Relaxed point defects in SrNb2O4 (Pbcm)

Each is one defect in a periodic cell, named by the atoms that it adds and removes. Nearby atoms may have rearranged, and its site needn't be the most stable one. Unless it was free, the lattice is the bulk crystal's, which may come from another functional.

One O vacancy (Nb32O63Sr16, charge -4), loosely relaxed in r2SCAN:
111
Lattice="0 0 -11.7577 10.1831 0 -5.8788 0 -12.5365 0" pbc="T T T"
O 10.165 -1.804 -17.62
O 7.701 -10.733 -16.167
Nb 9.381 -9.449 -16.164
O 7.699 -8.117 -16.17
Sr 9.213 -6.219 -16.166
O 5.14 -10.748 -14.672
Nb 6.849 -9.398 -14.693
O 5.138 -8.052 -14.719
Nb 8.443 -3.14 -14.701
O 10.161 -1.8 -14.714
O 10.1 -4.516 -14.631
O 2.601 -10.701 -13.237
O 7.687 -10.693 -13.224
Nb 4.289 -9.372 -13.22
Nb 9.375 -9.374 -13.223
O 2.615 -8.084 -13.216
O 7.7 -8.073 -13.228
Sr 6.074 -6.287 -13.169
O 7.588 -4.43 -13.228
Nb 5.905 -3.091 -13.238
O 7.588 -1.803 -13.228
Sr 4.095 -0.075 -13.218
Sr 9.193 -0.067 -13.229
O 5.133 -10.748 -11.779
Nb 1.759 -9.426 -11.754
Nb 6.84 -9.398 -11.753
O 5.005 -4.482 -11.816
O 10.138 -4.488 -11.78
Nb 3.317 -3.093 -11.811
Nb 8.413 -3.144 -11.756
O 0.052 -8.08 -11.728
O 5.123 -8.065 -11.728
O 10.121 -1.783 -11.718
O 5.11 -1.73 -11.734
Sr 6.108 -12.514 -10.285
O 2.614 -10.758 -10.287
O 7.704 -10.726 -10.291
Nb 4.28 -9.431 -10.285
Nb 9.376 -9.433 -10.283
O 2.582 -8.145 -10.287
O 7.69 -8.108 -10.292
Sr 9.187 -6.211 -10.29
Sr 3.823 -6.068 -10.316
O 7.542 -4.477 -10.292
Nb 0.89 -3.313 -10.289
Nb 5.829 -3.169 -10.298
O 2.487 -1.873 -10.291
O 7.576 -1.864 -10.286
Sr 0.998 -0.031 -10.288
O 5.087 -1.752 -8.855
O 10.12 -1.781 -8.858
O 0.04 -10.766 -8.792
O 5.132 -10.746 -8.8
Nb 1.753 -9.426 -8.817
Nb 6.842 -9.398 -8.818
O 0.046 -8.082 -8.845
O 5.122 -8.062 -8.849
O 5.001 -4.484 -8.772
O 10.143 -4.497 -8.8
Nb 3.299 -3.116 -8.785
Nb 8.418 -3.145 -8.825
O 7.689 -10.695 -7.357
Nb 4.284 -9.373 -7.351
O 2.608 -8.09 -7.356
O 7.702 -8.068 -7.353
Sr 1.035 -6.28 -7.398
Sr 6.064 -6.29 -7.411
O 7.582 -4.428 -7.353
Nb 5.897 -3.092 -7.352
Sr 4.091 -0.072 -7.368
O 2.597 -10.702 -7.343
Nb 9.379 -9.37 -7.344
O 2.506 -4.418 -7.279
Nb 0.817 -3.098 -7.343
O 2.439 -1.754 -7.286
O 7.582 -1.805 -7.349
Sr 9.195 -0.069 -7.348
O 0.042 -10.752 -5.904
O 5.136 -10.751 -5.909
Nb 1.754 -9.404 -5.875
Nb 6.849 -9.398 -5.88
O 0.047 -8.059 -5.859
O 5.137 -8.054 -5.86
O 5.05 -4.471 -5.903
O 10.106 -4.513 -5.949
Nb 3.338 -3.111 -5.865
Nb 8.45 -3.141 -5.881
O 5.067 -1.765 -5.847
Sr 1.004 -12.505 -4.408
Sr 6.102 -12.501 -4.414
O 2.612 -10.729 -4.41
Nb 4.289 -9.434 -4.406
O 2.603 -8.111 -4.411
Sr 4.095 -6.201 -4.41
O 2.48 -4.458 -4.412
O 7.578 -4.464 -4.419
Nb 0.8 -3.167 -4.409
Nb 5.916 -3.159 -4.419
O 2.493 -1.822 -4.413
O 7.613 -1.837 -4.412
O 0.048 -8.051 -2.959
Nb 3.343 -3.11 -2.962
O 5.073 -1.763 -2.982
O 0.046 -10.748 -2.915
Nb 1.759 -9.401 -2.932
O 5.057 -4.473 -2.931
O 2.426 -1.74 -1.553
O 2.518 -4.422 -1.543
Nb 0.824 -3.099 -1.482
Sr 1.037 -6.279 -1.426
O 0.044 -10.766 -0.027

One O vacancy (Nb32O63Sr16, charge -1, atomic moments summing to 0.8 μB), loosely relaxed in r2SCAN:
111
Lattice="0 0 -11.7577 10.1831 0 -5.8788 0 -12.5365 0" pbc="T T T"
O 7.696 -10.726 -16.162
Nb 9.378 -9.444 -16.163
O 7.689 -8.124 -16.163
Sr 9.175 -6.222 -16.177
O 5.134 -10.74 -14.664
Nb 6.846 -9.402 -14.691
O 5.135 -8.061 -14.719
O 10.144 -4.496 -14.692
Nb 8.434 -3.142 -14.712
O 10.153 -1.806 -14.73
O 2.599 -10.686 -13.225
O 7.688 -10.686 -13.221
Nb 4.286 -9.364 -13.221
Nb 9.377 -9.368 -13.224
O 2.607 -8.084 -13.221
O 7.699 -8.078 -13.224
Sr 6.084 -6.302 -13.211
O 7.583 -4.426 -13.239
Nb 5.889 -3.102 -13.231
O 7.576 -1.82 -13.236
Sr 4.082 -0.062 -13.209
Sr 9.184 -0.062 -13.236
O 0.044 -10.748 -11.781
O 5.134 -10.734 -11.778
Nb 1.755 -9.409 -11.753
Nb 6.844 -9.396 -11.753
O 5.022 -4.493 -11.795
O 10.141 -4.484 -11.801
Nb 3.297 -3.166 -11.765
Nb 8.422 -3.146 -11.771
O 0.044 -8.073 -11.726
O 5.126 -8.051 -11.719
O 5.049 -1.794 -11.725
O 10.132 -1.802 -11.742
Sr 1.012 -12.53 -10.286
Sr 6.105 -12.505 -10.293
O 2.61 -10.728 -10.283
O 7.699 -10.718 -10.284
Nb 4.284 -9.427 -10.283
Nb 9.379 -9.436 -10.285
O 2.587 -8.119 -10.283
O 7.691 -8.116 -10.285
Sr 3.989 -6.16 -10.257
Sr 9.186 -6.218 -10.289
O 7.565 -4.469 -10.297
Nb 0.838 -3.225 -10.336
Nb 5.876 -3.178 -10.287
O 2.499 -1.864 -10.305
O 7.585 -1.862 -10.303
O 5.092 -1.761 -8.852
O 10.131 -1.791 -8.864
O 0.043 -10.747 -8.788
O 5.135 -10.733 -8.792
Nb 1.754 -9.407 -8.814
Nb 6.846 -9.396 -8.814
O 0.043 -8.068 -8.843
O 5.129 -8.052 -8.844
O 5.042 -4.474 -8.776
O 10.135 -4.483 -8.808
Nb 3.361 -3.09 -8.802
Nb 8.423 -3.138 -8.832
Sr 1.009 -6.294 -7.36
Sr 6.094 -6.295 -7.357
O 2.518 -4.415 -7.352
O 7.587 -4.419 -7.358
Nb 0.819 -3.105 -7.373
O 7.582 -1.803 -7.358
Sr 4.088 -0.056 -7.353
O 2.6 -10.683 -7.344
O 7.689 -10.685 -7.349
Nb 4.287 -9.363 -7.347
Nb 9.379 -9.369 -7.345
O 2.608 -8.078 -7.348
O 7.701 -8.078 -7.343
Nb 5.903 -3.089 -7.348
O 2.444 -1.773 -7.318
Sr 9.189 -0.054 -7.349
O 0.043 -10.741 -5.905
O 5.135 -10.739 -5.904
Nb 1.756 -9.4 -5.876
Nb 6.847 -9.402 -5.877
O 0.046 -8.062 -5.852
O 5.049 -4.467 -5.905
O 10.107 -4.494 -5.947
Nb 3.336 -3.121 -5.881
Nb 8.429 -3.134 -5.888
O 10.148 -1.801 -5.859
O 5.137 -8.061 -5.849
O 5.053 -1.78 -5.845
Sr 1.003 -12.503 -4.421
Sr 6.093 -12.5 -4.404
O 2.608 -10.722 -4.407
Nb 4.287 -9.436 -4.404
O 2.598 -8.118 -4.406
Sr 4.088 -6.211 -4.411
O 2.479 -4.459 -4.421
O 7.565 -4.463 -4.421
Nb 0.803 -3.173 -4.424
Nb 5.898 -3.165 -4.411
O 2.489 -1.843 -4.412
O 7.592 -1.847 -4.41
O 0.046 -8.064 -2.961
Nb 3.331 -3.129 -2.951
O 5.049 -1.786 -2.965
O 0.045 -10.742 -2.913
Nb 1.756 -9.402 -2.935
O 5.045 -4.475 -2.92
Sr 1.011 -6.297 -1.45
O 2.488 -4.428 -1.515
Nb 0.796 -3.108 -1.487
O 2.465 -1.806 -1.483

One O vacancy (Nb32O63Sr16, charge -3, atomic moments summing to 0.7 μB), loosely relaxed in r2SCAN:
111
Lattice="0 0 -11.7577 10.1831 0 -5.8788 0 -12.5365 0" pbc="T T T"
O 7.696 -10.73 -16.167
Nb 9.378 -9.451 -16.164
O 7.697 -8.12 -16.168
Sr 9.211 -6.219 -16.167
O 5.136 -10.743 -14.67
Nb 6.848 -9.398 -14.692
O 5.137 -8.054 -14.718
Nb 8.43 -3.137 -14.702
O 10.15 -1.799 -14.716
O 10.097 -4.504 -14.646
O 2.599 -10.698 -13.238
O 7.688 -10.691 -13.224
Nb 4.287 -9.371 -13.221
Nb 9.377 -9.374 -13.224
O 2.61 -8.087 -13.218
O 7.701 -8.073 -13.228
Sr 6.075 -6.294 -13.176
O 7.584 -4.427 -13.226
Nb 5.899 -3.093 -13.23
O 7.582 -1.804 -13.224
Sr 4.087 -0.072 -13.209
Sr 9.192 -0.064 -13.23
O 5.135 -10.743 -11.78
Nb 1.756 -9.426 -11.753
Nb 6.844 -9.397 -11.753
O 5.03 -4.487 -11.797
O 10.147 -4.485 -11.792
Nb 3.336 -3.123 -11.791
Nb 8.425 -3.142 -11.761
O 0.048 -8.085 -11.727
O 5.124 -8.063 -11.726
O 10.132 -1.788 -11.728
O 5.098 -1.749 -11.724
Sr 6.113 -12.508 -10.286
O 2.614 -10.756 -10.287
O 7.705 -10.722 -10.289
Nb 4.283 -9.434 -10.285
Nb 9.38 -9.433 -10.285
O 2.586 -8.15 -10.287
O 7.694 -8.111 -10.289
Sr 9.198 -6.215 -10.293
Sr 3.844 -6.087 -10.288
O 7.564 -4.475 -10.293
Nb 0.842 -3.275 -10.306
Nb 5.87 -3.169 -10.287
O 2.486 -1.876 -10.306
O 7.592 -1.856 -10.291
Sr 0.999 -0.022 -10.292
O 10.126 -1.787 -8.859
O 5.096 -1.75 -8.853
O 0.04 -10.763 -8.791
O 5.135 -10.742 -8.797
Nb 1.755 -9.426 -8.817
Nb 6.845 -9.397 -8.818
O 0.045 -8.085 -8.845
O 5.123 -8.063 -8.848
O 5.021 -4.474 -8.782
O 10.141 -4.49 -8.802
Nb 3.335 -3.101 -8.805
Nb 8.422 -3.142 -8.829
O 7.688 -10.691 -7.355
Nb 4.286 -9.371 -7.351
O 2.608 -8.09 -7.355
Sr 1.031 -6.282 -7.398
Sr 6.073 -6.292 -7.401
O 7.581 -4.425 -7.358
Nb 0.82 -3.099 -7.364
Nb 5.899 -3.09 -7.351
O 7.58 -1.802 -7.355
Sr 4.093 -0.067 -7.361
Sr 9.19 -0.063 -7.351
O 2.599 -10.698 -7.341
Nb 9.377 -9.372 -7.346
O 7.701 -8.073 -7.349
O 2.516 -4.412 -7.317
O 2.438 -1.757 -7.302
O 10.087 -4.5 -5.955
O 0.045 -10.748 -5.904
O 5.135 -10.746 -5.907
Nb 1.756 -9.403 -5.876
Nb 6.847 -9.399 -5.88
O 0.049 -8.062 -5.86
O 5.137 -8.058 -5.858
O 5.048 -4.47 -5.905
Nb 3.338 -3.113 -5.876
Nb 8.429 -3.137 -5.885
O 10.148 -1.807 -5.863
O 5.061 -1.768 -5.845
Sr 1.007 -12.505 -4.412
Sr 6.093 -12.5 -4.407
O 2.61 -10.726 -4.41
Nb 4.287 -9.433 -4.407
O 2.602 -8.113 -4.409
Sr 4.095 -6.204 -4.413
O 2.483 -4.456 -4.415
O 7.567 -4.466 -4.418
Nb 0.804 -3.17 -4.417
Nb 5.904 -3.162 -4.414
O 2.493 -1.831 -4.41
O 7.598 -1.839 -4.409
O 0.048 -8.058 -2.958
O 5.061 -1.769 -2.97
O 0.046 -10.746 -2.917
Nb 1.757 -9.401 -2.936
O 5.048 -4.473 -2.921
Nb 3.336 -3.117 -2.95
O 2.504 -4.422 -1.525
Nb 0.805 -3.104 -1.478
O 2.434 -1.767 -1.519
Sr 1.026 -6.287 -1.42
O 0.041 -10.763 -0.027

One interstitial Sr atom (Nb32O64Sr17, charge +2), loosely relaxed in r2SCAN:
113
Lattice="0 0 -11.7577 10.1831 0 -5.8788 0 -12.5365 0" pbc="T T T"
O 10.128 -1.773 -17.585
Sr 9.467 -6.223 -16.293
O 7.699 -10.706 -16.168
Nb 9.378 -9.429 -16.159
O 7.704 -8.053 -16.144
O 7.584 -1.881 -16.134
Sr 6.716 -6.241 -14.754
O 5.134 -10.747 -14.669
Nb 6.834 -9.416 -14.692
O 10.151 -4.48 -14.661
Nb 8.431 -3.165 -14.677
O 10.118 -1.802 -14.69
O 2.612 -10.708 -13.222
O 7.686 -10.676 -13.224
Nb 4.289 -9.371 -13.221
Nb 9.364 -9.347 -13.221
O 2.613 -8.12 -13.223
O 7.629 -8.025 -13.219
O 7.582 -4.533 -13.207
Nb 5.881 -3.168 -13.208
O 7.557 -1.877 -13.206
Sr 4.118 -0.049 -13.213
Sr 9.138 -0.049 -13.211
O 0.031 -10.746 -11.772
O 5.135 -10.748 -11.771
Nb 1.759 -9.438 -11.757
Nb 6.835 -9.42 -11.751
O 10.152 -4.479 -11.753
O 0.08 -8.08 -11.747
O 5.122 -8.079 -11.703
Sr 6.709 -6.243 -11.667
O 5.005 -4.507 -11.714
Nb 8.43 -3.166 -11.738
Nb 3.337 -3.124 -11.729
O 5.069 -1.831 -11.718
O 10.117 -1.803 -11.722
Sr 0.994 -12.484 -10.26
Sr 6.107 -12.5 -10.26
O 2.605 -10.732 -10.266
O 7.7 -10.708 -10.274
Nb 4.279 -9.445 -10.278
Nb 9.38 -9.431 -10.28
O 2.563 -8.145 -10.292
O 7.707 -8.056 -10.3
O 2.439 -4.429 -10.267
Nb 5.892 -3.182 -10.254
Nb 0.799 -3.136 -10.266
O 7.585 -1.883 -10.276
O 2.501 -1.836 -10.26
Sr 3.892 -6.232 -10.174
O 7.616 -4.526 -10.233
Sr 9.466 -6.223 -10.131
O 5.133 -8.041 -8.852
O 0.022 -10.727 -8.775
O 5.143 -10.723 -8.78
Nb 1.743 -9.406 -8.806
Nb 6.85 -9.379 -8.811
O 0.041 -8.046 -8.842
O 5.035 -4.481 -8.769
Nb 3.33 -3.123 -8.792
Nb 8.433 -3.132 -8.787
O 5.051 -1.803 -8.821
O 10.129 -1.775 -8.827
O 10.176 -4.434 -8.736
O 2.594 -10.674 -7.345
O 7.68 -10.661 -7.342
Nb 4.286 -9.351 -7.343
Nb 9.38 -9.371 -7.341
O 2.604 -8.069 -7.343
O 7.712 -8.068 -7.343
Sr 0.99 -6.31 -7.333
Sr 6.105 -6.306 -7.332
O 2.49 -4.414 -7.327
O 7.595 -4.411 -7.327
Nb 0.803 -3.1 -7.327
Nb 5.892 -3.105 -7.328
O 2.476 -1.809 -7.326
O 7.565 -1.817 -7.327
Sr 4.08 -0.03 -7.333
Sr 9.162 -0.03 -7.332
O 0.023 -10.729 -5.908
O 5.146 -10.725 -5.906
Nb 1.744 -9.408 -5.879
Nb 6.849 -9.378 -5.874
O 5.035 -4.481 -5.887
O 10.178 -4.431 -5.92
Nb 3.33 -3.124 -5.861
Nb 8.432 -3.132 -5.867
O 0.04 -8.05 -5.838
O 5.129 -8.043 -5.833
O 5.049 -1.802 -5.835
Sr 3.897 -6.236 -4.479
Sr 0.994 -12.486 -4.412
Sr 6.108 -12.498 -4.413
O 2.606 -10.736 -4.421
Nb 4.279 -9.447 -4.41
O 2.562 -8.147 -4.397
O 7.617 -4.524 -4.423
O 2.441 -4.432 -4.385
Nb 5.891 -3.181 -4.402
Nb 0.799 -3.137 -4.387
O 2.501 -1.837 -4.391
O 5.12 -8.078 -2.983
O 0.031 -10.747 -2.908
Nb 1.759 -9.439 -2.929
O 0.082 -8.082 -2.935
O 5.006 -4.508 -2.941
Nb 3.336 -3.125 -2.924
O 5.069 -1.832 -2.939
Sr 1.12 -6.309 -1.457
O 2.495 -4.38 -1.447
Nb 0.818 -3.055 -1.448
O 2.507 -1.8 -1.447

One interstitial Nb atom (Nb33O64Sr16, charge +1), loosely relaxed in r2SCAN:
113
Lattice="0 0 -11.7577 10.1831 0 -5.8788 0 -12.5365 0" pbc="T T T"
O 10.126 -4.474 -17.583
O 10.132 -1.8 -17.536
O 7.721 -10.7 -16.19
Nb 9.42 -9.47 -16.234
O 7.592 -1.843 -16.084
Sr 9.061 -6.233 -16.036
O 5.188 -10.693 -14.693
Nb 6.887 -9.272 -14.749
O 10.132 -1.824 -14.656
O 10.125 -4.49 -14.591
Nb 8.402 -3.154 -14.616
O 7.454 -7.025 -14.194
O 7.693 -10.714 -13.318
Nb 9.478 -9.53 -13.303
Nb 4.295 -9.385 -13.264
O 2.646 -8.069 -13.258
Sr 5.45 -6.219 -13.237
O 2.513 -4.417 -13.153
Nb 5.879 -3.081 -13.158
Sr 4.088 -0.055 -13.213
Sr 9.18 -0.108 -13.206
O 7.511 -4.416 -13.139
O 2.469 -1.796 -13.143
O 7.561 -1.823 -13.145
Nb 8.233 -7.451 -12.555
O 5.09 -10.788 -11.827
Nb 6.818 -9.519 -11.79
Nb 1.786 -9.418 -11.8
O 0.07 -8.096 -11.754
O 5.129 -8.127 -11.721
O 10.139 -4.512 -11.705
O 5.014 -4.442 -11.679
Nb 8.409 -3.163 -11.686
Nb 3.323 -3.122 -11.675
O 5.035 -1.784 -11.655
O 10.122 -1.819 -11.664
O 7.756 -8.067 -10.444
Sr 1.035 -12.533 -10.321
Sr 6.114 -12.516 -10.268
O 2.639 -10.75 -10.336
O 7.776 -10.763 -10.309
Nb 4.298 -9.47 -10.311
Nb 9.422 -9.457 -10.314
O 2.626 -8.141 -10.322
Sr 4.088 -6.229 -10.156
O 2.479 -4.473 -10.207
O 7.571 -4.466 -10.187
Nb 0.793 -3.189 -10.208
Nb 5.895 -3.166 -10.209
O 2.487 -1.868 -10.198
O 7.591 -1.86 -10.219
Sr 9.267 -6.123 -10.026
O 0.093 -10.814 -8.912
Nb 1.802 -9.445 -8.871
Nb 6.88 -9.408 -8.872
O 0.105 -8.138 -8.877
O 5.177 -8.086 -8.869
O 5.175 -10.753 -8.815
O 5.05 -1.791 -8.786
O 10.148 -1.792 -8.78
O 5.05 -4.472 -8.71
O 10.164 -4.45 -8.674
Nb 3.333 -3.136 -8.742
Nb 8.429 -3.119 -8.74
O 2.634 -10.704 -7.38
O 7.719 -10.693 -7.423
Nb 4.323 -9.39 -7.385
Nb 9.414 -9.377 -7.39
O 2.644 -8.114 -7.39
O 7.729 -8.099 -7.421
Sr 1.103 -6.294 -7.394
Sr 6.148 -6.302 -7.318
O 2.512 -4.417 -7.266
O 7.594 -4.405 -7.276
Nb 0.793 -3.118 -7.273
Nb 5.901 -3.083 -7.283
O 2.465 -1.814 -7.28
O 7.573 -1.794 -7.277
Sr 4.095 -0.065 -7.319
Sr 9.189 -0.056 -7.331
O 0.085 -10.801 -5.883
O 5.169 -10.754 -5.931
Nb 1.799 -9.431 -5.921
Nb 6.882 -9.438 -5.95
O 5.166 -8.085 -5.895
O 0.02 -8.04 -5.908
O 5.054 -4.45 -5.859
Nb 3.333 -3.117 -5.811
Nb 8.424 -3.122 -5.805
O 5.044 -1.771 -5.795
O 7.747 -8.183 -4.593
O 2.613 -8.135 -4.471
Sr 4.07 -6.216 -4.5
Sr 1.019 -12.515 -4.379
Sr 6.129 -12.48 -4.37
O 2.635 -10.732 -4.443
Nb 4.307 -9.449 -4.45
O 7.548 -4.422 -4.36
Nb 5.889 -3.138 -4.356
O 2.481 -4.448 -4.341
Nb 0.802 -3.171 -4.341
O 2.486 -1.844 -4.347
Nb 1.787 -9.397 -2.976
O 0.088 -8.067 -2.987
O 5.066 -8.085 -3.029
O 0.077 -10.73 -2.944
O 4.998 -4.416 -2.907
Nb 3.319 -3.108 -2.877
O 5.042 -1.773 -2.913
O 2.612 -10.689 -1.528
Nb 0.808 -3.091 -1.384
Sr 1.027 -6.301 -1.334
O 0.08 -10.758 -0.084

One interstitial Nb atom (Nb33O64Sr16, charge +3), loosely relaxed in r2SCAN:
113
Lattice="0 0 -11.7577 10.1831 0 -5.8788 0 -12.5365 0" pbc="T T T"
Nb 9.337 -9.465 -16.167
Sr 9.047 -6.237 -16.159
O 7.652 -10.722 -16.142
O 5.111 -10.73 -14.668
Nb 6.81 -9.371 -14.698
O 10.099 -4.477 -14.687
Nb 8.395 -3.164 -14.683
O 10.096 -1.813 -14.695
O 10.18 -10.738 -14.648
Sr 5.77 -6.309 -13.324
O 2.57 -10.695 -13.238
O 7.658 -10.607 -13.201
Nb 4.25 -9.378 -13.233
Nb 9.346 -9.318 -13.236
O 2.577 -8.094 -13.219
O 7.586 -4.568 -13.159
Nb 5.872 -3.133 -13.216
O 7.559 -1.873 -13.192
Sr 4.076 -0.05 -13.191
Sr 9.111 -0.029 -13.224
O 7.71 -7.877 -13.141
O 5.141 -10.715 -11.779
O 10.171 -10.662 -11.772
Nb 1.726 -9.432 -11.754
Nb 6.806 -9.318 -11.762
O 10.173 -7.92 -11.804
O 10.093 -4.581 -11.79
O 4.996 -4.487 -11.782
Nb 8.423 -3.194 -11.753
Nb 3.313 -3.139 -11.751
O 0 -8.108 -11.694
O 5.056 -8.062 -11.738
O 5.056 -1.826 -11.719
O 10.1 -1.833 -11.736
Nb 8.195 -6.283 -11.453
O 7.572 -4.693 -10.35
Sr 0.971 -12.506 -10.272
Sr 6.161 -12.499 -10.286
O 2.589 -10.74 -10.287
O 7.691 -10.612 -10.31
Nb 4.253 -9.442 -10.294
Nb 9.363 -9.324 -10.288
O 2.557 -8.134 -10.29
O 7.657 -7.864 -10.283
Sr 4.067 -6.236 -10.267
O 2.446 -4.469 -10.282
Nb 0.775 -3.165 -10.277
Nb 5.875 -3.221 -10.286
O 2.474 -1.865 -10.28
O 7.582 -1.949 -10.277
O 0.007 -8.083 -8.889
O 5.102 -8.065 -8.85
O 5.046 -1.82 -8.867
O 10.106 -1.822 -8.855
O 5.14 -10.723 -8.818
Nb 1.726 -9.424 -8.829
Nb 6.828 -9.352 -8.824
O 5.022 -4.482 -8.787
O 10.182 -4.481 -8.767
Nb 8.434 -3.214 -8.802
Nb 3.317 -3.14 -8.817
Sr 1.089 -6.304 -7.663
O 7.664 -10.674 -7.389
Nb 4.266 -9.375 -7.367
O 2.596 -8.094 -7.368
Sr 6.141 -6.308 -7.42
Nb 5.886 -3.096 -7.358
O 2.453 -1.828 -7.352
O 7.575 -1.841 -7.383
Sr 4.06 -0.046 -7.389
Sr 9.16 -0.048 -7.362
O 2.563 -10.678 -7.342
Nb 9.354 -9.372 -7.342
O 7.679 -8.101 -7.321
O 2.485 -4.411 -7.342
O 7.579 -4.416 -7.314
Nb 0.781 -3.121 -7.347
O 5.102 -10.746 -5.921
Nb 1.727 -9.372 -5.903
Nb 6.821 -9.425 -5.889
O 5.127 -8.081 -5.882
O 10.096 -4.452 -5.874
O 5.048 -4.443 -5.93
Nb 3.323 -3.123 -5.886
Nb 8.399 -3.12 -5.866
O 5.03 -1.785 -5.868
O 10.114 -1.799 -5.847
Sr 4.251 -6.214 -4.51
Sr 0.974 -12.48 -4.436
Sr 6.051 -12.494 -4.411
O 2.556 -10.692 -4.429
Nb 4.256 -9.445 -4.427
O 2.591 -8.066 -4.419
O 7.639 -8.142 -4.422
O 2.488 -4.479 -4.416
O 7.529 -4.438 -4.408
Nb 0.789 -3.165 -4.404
Nb 5.873 -3.145 -4.413
O 2.472 -1.851 -4.413
O 7.566 -1.854 -4.38
Sr 0.845 -6.313 -4.318
O 5.081 -8.09 -3.01
O 0.002 -10.696 -2.95
Nb 1.734 -9.402 -2.929
O 0.061 -8.044 -2.881
O 5.01 -4.445 -2.941
Nb 3.316 -3.124 -2.939
O 5.035 -1.803 -2.945
O 2.476 -4.416 -1.47
Nb 0.79 -3.096 -1.462
O 2.467 -1.818 -1.465
Sr 0.99 -6.305 -1.175
O 0.008 -10.762 -0.031

One interstitial Nb atom (Nb33O64Sr16, charge -1, atomic moments summing to 1.6 μB), loosely relaxed in r2SCAN:
113
Lattice="0 0 -11.7577 10.1831 0 -5.8788 0 -12.5365 0" pbc="T T T"
O 10.134 -4.468 -17.598
O 10.142 -1.796 -17.548
O 7.723 -10.747 -16.194
Nb 9.406 -9.485 -16.206
Sr 9.071 -6.252 -16.066
O 7.597 -1.833 -16.098
O 5.171 -10.741 -14.686
Nb 6.879 -9.34 -14.724
O 10.144 -1.815 -14.666
O 10.13 -4.477 -14.604
Nb 8.411 -3.137 -14.623
O 7.485 -6.684 -14.322
O 7.689 -10.736 -13.289
Nb 9.448 -9.52 -13.264
Nb 4.301 -9.401 -13.251
O 2.644 -8.071 -13.249
Sr 5.447 -6.262 -13.222
O 2.514 -4.423 -13.161
Nb 5.889 -3.069 -13.161
O 2.475 -1.797 -13.153
O 7.567 -1.793 -13.153
Sr 9.206 -0.079 -13.209
Sr 4.092 -0.044 -13.212
O 7.53 -4.354 -13.125
Nb 8.173 -7.285 -12.7
O 5.094 -10.8 -11.811
Nb 6.845 -9.495 -11.785
Nb 1.779 -9.424 -11.785
O 0.064 -8.097 -11.743
O 5.097 -8.138 -11.7
O 10.144 -4.474 -11.704
O 5.022 -4.432 -11.686
Nb 3.33 -3.122 -11.684
Nb 8.419 -3.13 -11.686
O 5.035 -1.776 -11.661
O 10.142 -1.803 -11.669
O 7.743 -8.107 -10.428
Sr 1.028 -12.522 -10.32
Sr 6.111 -12.49 -10.278
O 2.634 -10.769 -10.326
O 7.766 -10.784 -10.282
Nb 4.295 -9.48 -10.297
Nb 9.411 -9.475 -10.315
O 2.616 -8.145 -10.308
Sr 4.096 -6.251 -10.171
O 2.487 -4.473 -10.219
O 7.581 -4.436 -10.196
Nb 0.8 -3.185 -10.218
Nb 5.9 -3.155 -10.216
O 2.493 -1.865 -10.206
O 7.594 -1.839 -10.214
Sr 9.228 -6.178 -10.071
O 0.086 -10.836 -8.89
Nb 1.788 -9.456 -8.852
Nb 6.878 -9.414 -8.863
O 0.099 -8.144 -8.867
O 5.168 -8.082 -8.856
O 5.166 -10.767 -8.8
Nb 3.338 -3.142 -8.751
O 5.05 -1.792 -8.788
O 10.156 -1.788 -8.783
O 5.057 -4.477 -8.723
O 10.163 -4.446 -8.695
Nb 8.436 -3.114 -8.748
O 2.63 -10.72 -7.369
O 7.716 -10.706 -7.408
Nb 4.314 -9.396 -7.374
Nb 9.408 -9.384 -7.379
O 2.633 -8.117 -7.377
O 7.733 -8.093 -7.4
Sr 1.052 -6.323 -7.352
Sr 6.146 -6.322 -7.32
O 2.507 -4.426 -7.277
O 7.598 -4.407 -7.285
Nb 0.8 -3.114 -7.282
Nb 5.904 -3.09 -7.29
O 2.477 -1.819 -7.288
O 7.575 -1.793 -7.284
Sr 4.099 -0.06 -7.325
Sr 9.189 -0.045 -7.332
O 0.092 -10.832 -5.871
O 5.159 -10.775 -5.932
Nb 1.784 -9.442 -5.906
Nb 6.872 -9.45 -5.935
O 0.024 -8.086 -5.902
O 5.161 -8.086 -5.884
O 5.061 -4.462 -5.86
Nb 3.338 -3.128 -5.819
Nb 8.432 -3.115 -5.815
O 5.047 -1.779 -5.804
O 7.726 -8.208 -4.554
O 2.614 -8.134 -4.455
Sr 4.098 -6.237 -4.472
Sr 1.021 -12.505 -4.367
Sr 6.115 -12.48 -4.378
O 2.637 -10.751 -4.425
Nb 4.305 -9.464 -4.441
O 7.567 -4.401 -4.377
Nb 5.898 -3.139 -4.36
O 2.498 -1.846 -4.355
O 2.492 -4.457 -4.346
Nb 0.81 -3.166 -4.347
Nb 1.783 -9.407 -2.967
O 0.085 -8.073 -2.974
O 5.082 -8.102 -3.023
O 0.076 -10.751 -2.922
O 5.014 -4.412 -2.903
Nb 3.329 -3.113 -2.883
O 5.045 -1.772 -2.919
O 2.602 -10.703 -1.511
Sr 1.008 -6.318 -1.368
Nb 0.814 -3.093 -1.397
O 0.075 -10.772 -0.073
